Relaxed structures: I-42d CuInSe2(110) on Aea2 Si2CN4(100)

2 cells of CuInSe2(110) on 3 of Si2CN4(100), with [1-11] along [011]; the film is strained by +4.2% and +2.1% in the plane and −2.4% along its normal. The learned potential PET-MAD placed the film on the substrate, for up to three pairs of terminations. DFT then relaxed up to 6 Å on each side of the interface, with the rest of the substrate held and the rest of the film rigid, and the same atoms of each slab alone.

The interface (21 C, 22 Cu, 22 In, 84 N, 44 Se and 42 Si atoms), relaxed in r2SCAN+rVV10:
235
Lattice="-2.4176 6.9684 0 -12.0878 -6.9684 0 0 0 53.76" pbc="T T F"
N -12.821 -4.288 7.139
N -7.986 -4.288 7.139
N -5.568 2.68 7.139
Si -9.476 -4.636 7.632
N -12.24 -1.544 7.625
N -7.405 -1.544 7.625
C -12.375 -0.365 7.595
C -7.54 -0.365 7.595
C -2.705 -0.365 7.595
N -12.619 0.836 7.564
N -7.784 0.836 7.564
N -2.949 0.836 7.564
Si -7.058 2.332 7.632
Si -2.223 2.332 7.632
N -4.987 5.425 7.625
Si -12.109 -3.179 8.155
Si -7.274 -3.179 8.155
Si -4.857 3.79 8.155
N -10.425 -3.472 8.431
N -8.007 3.497 8.431
N -3.172 3.497 8.431
N -12.825 -3.228 9.77
N -7.99 -3.228 9.77
N -5.573 3.741 9.77
Si -9.669 -2.867 9.889
Si -7.252 4.102 9.889
Si -2.417 4.102 9.889
N -9.941 -1.205 10.073
N -5.106 -1.205 10.073
N -2.688 5.763 10.073
C -9.887 -0.038 10.372
C -5.052 -0.038 10.372
C -0.217 -0.038 10.372
N -12.316 -5.837 10.658
N -9.898 1.131 10.658
N -5.063 1.131 10.658
Si -12.084 -4.181 10.998
Si -9.666 2.788 10.998
Si -4.831 2.788 10.998
N -10.416 -3.779 11.157
N -7.999 3.19 11.157
N -3.163 3.19 11.157
N -12.825 -3.801 12.508
N -7.989 -3.801 12.508
N -5.572 3.167 12.508
Si -9.665 -4.153 12.663
Si -7.247 2.816 12.663
Si -2.412 2.816 12.663
N -12.362 1.196 13.047
N -7.527 1.196 13.047
N -2.692 1.196 13.047
C -12.33 0 13.188
C -7.495 0 13.188
C -2.66 0 13.188
N -12.362 -1.196 13.33
N -7.527 -1.196 13.33
N -2.692 -1.196 13.33
Si -12.082 -2.816 13.714
Si -7.247 -2.816 13.714
Si -4.83 4.153 13.714
N -10.407 -3.167 13.868
N -5.572 -3.167 13.868
N -3.154 3.801 13.868
N -12.825 -3.167 15.232
N -7.989 -3.167 15.232
N -5.572 3.801 15.232
Si -9.665 -2.816 15.386
Si -7.247 4.153 15.386
Si -2.412 4.153 15.386
N -9.944 -1.196 15.771
N -5.109 -1.196 15.771
N -2.692 5.772 15.771
C -9.913 0 15.912
C -5.077 0 15.912
C -0.242 0 15.912
N -12.362 -5.772 16.053
N -9.944 1.196 16.053
N -5.109 1.196 16.053
Si -12.082 -4.153 16.438
Si -7.247 -4.153 16.438
Si -4.83 2.816 16.438
N -10.407 -3.801 16.592
N -7.989 3.167 16.592
N -3.154 3.167 16.592
N -12.825 -3.801 17.955
N -7.989 -3.801 17.955
N -5.572 3.167 17.955
Si -9.665 -4.153 18.11
Si -7.247 2.816 18.11
Si -2.412 2.816 18.11
N -12.362 1.196 18.494
N -7.527 1.196 18.494
N -2.692 1.196 18.494
C -12.33 0 18.635
C -7.495 0 18.635
C -2.66 0 18.635
N -12.362 -1.196 18.776
N -7.527 -1.196 18.776
N -2.692 -1.196 18.776
Si -12.082 -2.816 19.161
Si -7.247 -2.816 19.161
Si -4.83 4.153 19.161
N -10.407 -3.167 19.315
N -5.572 -3.167 19.315
N -3.154 3.801 19.315
N -12.814 -3.171 20.7
N -7.99 -3.201 20.673
N -5.565 3.758 20.666
Si -7.244 4.067 20.845
Si -2.406 4.128 20.842
Si -9.674 -2.9 20.861
N -9.926 1.102 21.121
N -4.985 1.09 21.14
C -9.909 -0.1 21.23
C -5.03 -0.111 21.249
N -12.427 -5.804 21.333
N -9.956 -1.298 21.327
N -5.13 -1.308 21.348
C -0.269 -0.037 21.312
N -2.691 5.73 21.28
Si -9.654 2.652 21.746
Si -4.795 2.659 21.744
Si -12.106 -4.234 21.872
N -7.981 2.97 21.939
N -10.411 -3.949 22.023
N -3.156 3.108 22.012
N -7.931 -4.128 23.313
N -12.171 0.663 23.344
N -5.596 2.805 23.273
Si -9.603 -4.6 23.426
N -7.483 0.691 23.428
Si -7.241 2.365 23.364
N -12.85 -4.003 23.453
N -2.676 0.911 23.532
Si -2.456 2.616 23.517
C -11.94 -0.465 23.712
C -2.591 -0.276 23.672
C -7.267 -0.423 23.845
N -4.962 5.486 23.777
N -11.704 -1.6 24.042
N -7.036 -1.536 24.241
Si -4.887 3.92 24.365
Si -11.796 -3.199 24.602
Si -7.148 -3.206 24.59
N -7.929 3.163 24.727
N -10.322 -3.986 24.836
N -3.348 3.364 24.79
Se -6.742 3.822 26.056
In -8.746 -3.945 26.399
Se -10.372 0.422 26.402
Se -2.872 0.257 26.641
Se -12.6 -2.974 26.788
In -2.84 2.835 26.771
Cu -4.905 -0.946 26.867
Cu -12.302 -0.645 27.145
Se -6.5 0.275 28.198
Cu -6.447 2.73 28.329
In -9.082 -0.454 28.429
Se -11.383 -6.43 28.509
Cu -11.392 -4.011 28.631
In -1.661 -0.559 28.727
Se -4.265 3.761 28.706
Se -9.174 -3.091 28.789
Se -7.8 3.67 30.238
Se -12.771 -3.199 30.445
In -5.395 -0.62 30.446
Cu -7.685 -4.025 30.504
In -12.526 -0.546 30.541
Cu -2.933 2.869 30.552
Se -10.11 0.502 30.653
Se -2.98 0.452 30.725
Se -8.941 -3.05 32.378
Se -4.106 3.919 32.378
In -11.386 -4.07 32.489
Cu -8.973 -0.582 32.494
Cu -1.72 -0.582 32.494
In -6.551 2.898 32.489
Se -13.919 0.237 32.615
Se -6.666 0.237 32.615
Se -10.295 0.238 34.368
Se -3.042 0.238 34.368
In -7.76 -4.069 34.495
Cu -12.601 -0.585 34.496
Cu -5.349 -0.585 34.496
In -2.925 2.899 34.495
Se -12.566 -3.052 34.605
Se -5.314 -3.052 34.605
Se -11.359 -6.534 36.37
Se -6.524 0.435 36.37
Cu -11.39 -4.066 36.486
In -8.969 -0.586 36.481
In -1.716 -0.586 36.481
Cu -6.555 2.902 36.486
Se -9.084 -3.247 36.607
Se -4.249 3.721 36.607
Se -12.713 -3.246 38.36
Se -7.878 3.723 38.36
Cu -7.766 -4.069 38.488
In -12.595 -0.585 38.486
In -5.342 -0.585 38.486
Cu -2.931 2.9 38.488
Se -10.149 0.432 38.597
Se -2.896 0.432 38.597
Se -8.941 -3.05 40.362
Se -4.106 3.919 40.362
In -11.386 -4.07 40.473
Cu -8.973 -0.582 40.478
Cu -1.72 -0.582 40.478
In -6.551 2.898 40.473
Se -13.919 0.237 40.599
Se -6.666 0.237 40.599
Se -10.301 0.237 42.334
Se -3.048 0.237 42.334
In -7.788 -4.083 42.487
Cu -12.613 -0.568 42.537
Cu -5.36 -0.568 42.537
In -2.953 2.885 42.487
Se -12.601 -3.042 42.569
Se -5.348 -3.042 42.569
Se -11.389 -6.407 44.348
Se -6.553 0.561 44.348
In -8.909 -0.568 44.43
In -1.656 -0.568 44.43
Cu -11.551 -3.873 44.606
Se -9.145 -3.209 44.564
Cu -6.716 3.095 44.606
Se -4.31 3.76 44.564
Cu -7.424 -4.263 45.818
In -12.29 -0.962 45.801
In -5.038 -0.962 45.801
Cu -2.588 2.705 45.818
Se -10.171 0.403 46.487
Se -2.918 0.403 46.487
Se -12.682 -3.316 46.631
Se -7.847 3.653 46.631

The strained slab of I-42d CuInSe2(110) alone (22 Cu, 22 In and 44 Se atoms), relaxed in r2SCAN+rVV10:
88
Lattice="-2.4176 6.9684 0 -12.0878 -6.9684 0 0 0 33.6" pbc="T T F"
Se -12.48 -3.021 6.675
Se -7.645 3.947 6.676
Se -10.276 0.289 6.785
Se -3.024 0.288 6.785
Cu -12.307 -0.818 7.446
Cu -5.056 -0.819 7.449
In -9.705 2.739 7.493
In -2.451 2.737 7.492
Se -11.417 -6.486 8.723
Cu -11.616 -4.009 8.666
Se -6.582 0.484 8.724
Cu -6.775 2.965 8.668
In -8.974 -0.641 8.83
In -1.721 -0.641 8.829
Se -9.205 -3.257 8.943
Se -4.368 3.711 8.944
Se -12.727 -3.222 10.704
Se -7.892 3.747 10.704
Cu -7.79 -4.071 10.755
In -12.592 -0.559 10.804
In -5.34 -0.559 10.804
Cu -2.954 2.897 10.758
Se -10.146 0.437 10.939
Se -2.893 0.436 10.939
Se -8.936 -3.05 12.689
Se -4.101 3.919 12.689
In -11.381 -4.071 12.8
Cu -8.968 -0.582 12.805
Cu -1.715 -0.582 12.805
In -6.546 2.898 12.8
Se -13.914 0.237 12.926
Se -6.661 0.237 12.926
Se -10.29 0.238 14.679
Se -3.037 0.238 14.679
In -7.755 -4.07 14.805
Cu -12.596 -0.585 14.806
Cu -5.344 -0.585 14.806
In -2.92 2.899 14.805
Se -12.561 -3.052 14.916
Se -5.309 -3.052 14.916
Se -11.354 -6.534 16.681
Se -6.519 0.434 16.681
Cu -11.385 -4.066 16.797
In -8.964 -0.586 16.792
In -1.711 -0.586 16.792
Cu -6.55 2.902 16.797
Se -9.079 -3.247 16.918
Se -4.244 3.721 16.918
Se -12.708 -3.246 18.671
Se -7.873 3.722 18.671
Cu -7.761 -4.069 18.798
In -12.59 -0.585 18.797
In -5.337 -0.585 18.797
Cu -2.926 2.899 18.798
Se -10.144 0.432 18.907
Se -2.891 0.432 18.907
Se -8.936 -3.05 20.673
Se -4.101 3.919 20.673
In -11.381 -4.071 20.784
Cu -8.968 -0.582 20.789
Cu -1.715 -0.582 20.789
In -6.546 2.898 20.784
Se -13.914 0.237 20.91
Se -6.661 0.237 20.91
Se -10.296 0.237 22.645
Se -3.043 0.237 22.645
In -7.783 -4.083 22.798
Cu -12.608 -0.569 22.848
Cu -5.355 -0.569 22.848
In -2.948 2.885 22.798
Se -12.596 -3.042 22.88
Se -5.343 -3.042 22.88
Se -11.384 -6.407 24.659
In -8.904 -0.568 24.741
In -1.651 -0.568 24.741
Se -6.548 0.561 24.659
Cu -11.546 -3.873 24.917
Se -9.14 -3.209 24.875
Cu -6.711 3.095 24.917
Se -4.305 3.759 24.875
Cu -7.418 -4.264 26.129
In -12.285 -0.962 26.112
In -5.032 -0.962 26.112
Cu -2.583 2.705 26.129
Se -10.166 0.403 26.797
Se -2.913 0.403 26.797
Se -12.677 -3.316 26.941
Se -7.842 3.652 26.941
